Relaxed point defects in Ti3N2 (Cmcm)

Each is one defect in a periodic cell, named by the atoms that it adds and removes. Nearby atoms may have rearranged, and its site needn't be the most stable one. Unless it was free, the lattice is the bulk crystal's, which may come from another functional.

Cu in place of one Ti atom (CuN28Ti41), relaxed in r2SCAN:
70
Lattice="8.3228 0 4.224 6.2421 -6.3946 -4.224 12.4842 0 -8.4481" pbc="T T T"
Cu 18.726 -5.729 -11.616
Ti 16.693 -5.375 -9.53
Ti 20.754 -5.377 -9.539
N 16.662 -3.201 -9.522
Ti 14.575 -3.078 -9.52
N 12.484 -5.303 -7.392
N 16.645 -5.322 -7.405
N 20.796 -5.329 -7.412
Ti 22.862 -5.281 -7.391
N 24.948 -5.323 -7.391
Ti 14.568 -5.244 -7.395
Ti 18.719 -5.235 -7.419
Ti 12.484 -3.31 -7.392
Ti 16.651 -3.309 -7.408
Ti 20.803 -3.316 -7.415
N 14.567 -3.187 -7.4
N 18.729 -3.184 -7.399
Ti 14.526 -1.013 -7.396
Ti 8.275 -5.375 -5.254
Ti 12.508 -5.359 -5.273
Ti 16.646 -5.361 -5.28
Ti 20.783 -5.359 -5.287
N 8.306 -3.201 -5.262
N 12.484 -3.199 -5.269
N 16.646 -3.188 -5.28
N 20.807 -3.199 -5.291
Ti 10.394 -3.078 -5.264
Ti 14.574 -3.068 -5.283
Ti 18.717 -3.068 -5.277
Ti 12.481 -1.159 -5.254
Ti 20.81 -1.159 -5.306
Ti 8.323 -1.113 -5.306
N 10.406 -1.06 -5.285
N 14.558 -1.056 -5.295
Ti 16.646 -1.117 -5.28
N 18.733 -1.056 -5.265
N 8.343 -5.323 -3.169
Ti 10.429 -5.281 -3.169
N 16.646 -5.322 -3.155
Ti 18.723 -5.244 -3.165
Ti 8.302 -3.346 -3.169
Ti 16.64 -3.309 -3.152
N 10.395 -3.2 -3.164
N 14.563 -3.184 -3.161
N 18.724 -3.187 -3.16
N 6.242 -3.061 -3.168
Ti 6.242 -0.963 -3.168
Ti 10.395 -1.014 -3.173
Ti 14.54 -1.022 -3.176
Ti 18.766 -1.013 -3.164
N 12.495 -5.329 -3.148
Ti 14.572 -5.235 -3.141
Ti 12.488 -3.316 -3.146
N 8.31 -3.209 -1.077
Ti 6.242 -3.057 -1.118
Ti 10.403 -3.086 -1.056
N 2.078 -1.06 -1.051
N 6.247 -1.053 -1.055
Ti 8.334 -1.129 -1.05
N 10.403 -1.061 -1.056
Ti 12.473 -1.129 -1.062
N 14.56 -1.053 -1.057
Ti 12.537 -5.377 -1.021
N 12.497 -3.209 -1.035
Ti 14.565 -3.057 -0.994
Ti 4.161 -1.113 -1.03
Ti 12.505 -3.346 1.057
N 10.412 -3.2 1.052
Ti 6.267 -1.022 1.064
Ti 10.412 -1.014 1.061

Cu in place of one N atom (CuN27Ti42), relaxed in r2SCAN:
70
Lattice="8.3228 0 4.224 6.2421 -6.3946 -4.224 12.4842 0 -8.4481" pbc="T T T"
Ti 18.73 -5.56 -11.614
Ti 16.66 -5.379 -9.496
Ti 20.767 -5.376 -9.508
N 16.643 -3.21 -9.502
Ti 14.568 -3.075 -9.493
N 24.951 -5.357 -7.383
N 16.646 -5.33 -7.381
Ti 18.718 -5.266 -7.357
N 20.786 -5.328 -7.38
Ti 22.847 -5.296 -7.4
N 12.487 -5.233 -7.391
Ti 14.584 -5.236 -7.398
Ti 12.488 -3.275 -7.39
Ti 16.644 -3.316 -7.388
Ti 20.799 -3.323 -7.386
N 14.57 -3.168 -7.393
Ti 14.649 -1.035 -7.399
N 18.722 -3.175 -7.334
Ti 8.316 -5.378 -5.285
Ti 16.649 -5.375 -5.279
Ti 12.498 -5.345 -5.284
Ti 20.801 -5.345 -5.273
N 8.333 -3.21 -5.279
N 12.493 -3.178 -5.288
N 16.649 -3.185 -5.279
N 20.805 -3.178 -5.27
Ti 10.408 -3.074 -5.288
Ti 14.579 -3.064 -5.295
Ti 18.719 -3.064 -5.263
N 10.394 -1.069 -5.262
Ti 12.481 -1.118 -5.308
N 14.572 -1.063 -5.275
Ti 16.649 -1.114 -5.278
N 18.727 -1.063 -5.283
Ti 20.818 -1.118 -5.25
Ti 8.311 -1.144 -5.192
N 8.347 -5.357 -3.174
Ti 10.452 -5.296 -3.157
N 12.513 -5.328 -3.177
Ti 14.581 -5.266 -3.2
N 16.652 -5.33 -3.177
Ti 18.713 -5.235 -3.16
Ti 8.505 -3.371 -3.169
Ti 12.5 -3.323 -3.173
Ti 16.654 -3.316 -3.169
Cu 6.245 -3.174 -3.167
N 10.472 -3.207 -3.17
N 14.576 -3.175 -3.224
N 18.728 -3.168 -3.164
Ti 10.462 -1.014 -3.16
Ti 14.558 -0.99 -3.18
Ti 18.649 -1.035 -3.158
Ti 6.243 -0.798 -3.166
Ti 14.576 -3.058 -1.224
N 8.324 -3.212 -1.053
N 12.49 -3.212 -1.057
Ti 10.407 -3.093 -1.055
Ti 8.32 -1.151 -1.133
N 2.097 -1.069 -1.071
Ti 4.179 -1.144 -1.139
N 10.407 -1.07 -1.055
N 14.563 -1.047 -1.064
Ti 12.533 -5.376 -1.05
Ti 12.494 -1.151 -0.979
N 6.25 -1.047 -1.046
Ti 6.238 -3.058 -0.886
Ti 10.353 -1.014 1.05
Ti 12.309 -3.371 1.06
N 10.342 -3.207 1.06
Ti 6.258 -0.99 1.071
